Relaxed point defects in Sc2MgO (R-3m)

Each is one defect in a periodic cell, named by the atoms that it adds and removes. Nearby atoms may have rearranged, and its site needn't be the most stable one. Unless it was free, the lattice is the bulk crystal's, which may come from another functional.

One interstitial Si atom (Mg16O16Sc32Si), relaxed in r2SCAN with the lattice free:
65
Lattice="-6.4894 -3.7467 -7.6523 0 -7.4934 7.6523 -6.4894 3.7467 7.6523" pbc="T T T"
Mg -6.485 -3.747 -7.645
Sc -6.479 -5.628 -5.057
Sc -8.111 -2.801 -5.057
Sc -4.865 -2.811 -4.993
O -6.491 -7.48 -3.821
O -4.881 -4.69 -3.822
O -9.721 -1.886 -3.822
O -6.5 -1.886 -3.822
O -3.241 -1.874 -3.805
Sc -6.502 -3.757 -2.613
Si -8.111 -4.685 -0.677
Mg -8.111 -8.363 0.015
Mg -11.296 -2.847 0.015
Mg -4.926 -2.847 0.015
Mg -1.621 -2.816 0.007
Mg -3.247 0 0.007
Mg -6.058 -5.87 0.079
Mg -8.111 -2.315 0.079
Sc -8.111 -4.685 2.27
Sc -9.743 -7.524 2.637
Sc -6.478 -7.524 2.637
Sc -3.244 -7.495 2.643
Sc -11.385 -4.68 2.637
Sc -4.836 -4.68 2.637
Sc -9.752 -1.852 2.637
Sc -6.469 -1.852 2.637
Sc -3.253 -1.881 2.595
Sc -8.111 0.935 2.643
Sc -1.621 -4.687 2.659
Sc -4.867 0.935 2.659
O -1.621 -0.939 3.75
O -4.861 -6.562 3.832
O -1.621 -6.561 3.847
O -8.111 -6.507 3.764
O -9.688 -3.774 3.764
O -6.533 -3.774 3.764
O -3.241 -3.734 3.831
O -8.111 -0.933 3.832
O -4.851 -0.944 3.831
O -6.491 1.873 3.847
Sc -8.111 -8.392 4.995
Sc -9.723 -5.616 4.969
Sc -6.498 -5.616 4.969
Sc -11.321 -2.832 4.995
Sc -8.111 -2.823 4.969
Sc -4.901 -2.832 4.995
Sc -1.621 -2.796 5.039
Sc -3.23 -0.01 5.039
Sc -4.876 -8.433 5.056
Sc -3.248 -5.613 5.056
Sc -9.739 -0.01 5.056
Sc -6.482 -0.01 5.056
Mg -8.111 -4.685 7.64
Mg -9.785 -7.407 7.657
Mg -6.436 -7.407 7.657
Mg -11.305 -4.775 7.657
Mg -4.917 -4.775 7.657
Mg -3.674 -2.124 7.731
Mg -9.63 -1.875 7.657
Mg -6.591 -1.875 7.657
Sc -6.488 -3.749 10.296
O -4.871 -2.815 11.484
Sc -8.111 -4.685 12.712
Sc -4.856 -4.686 12.709
Sc -6.484 -1.866 12.709
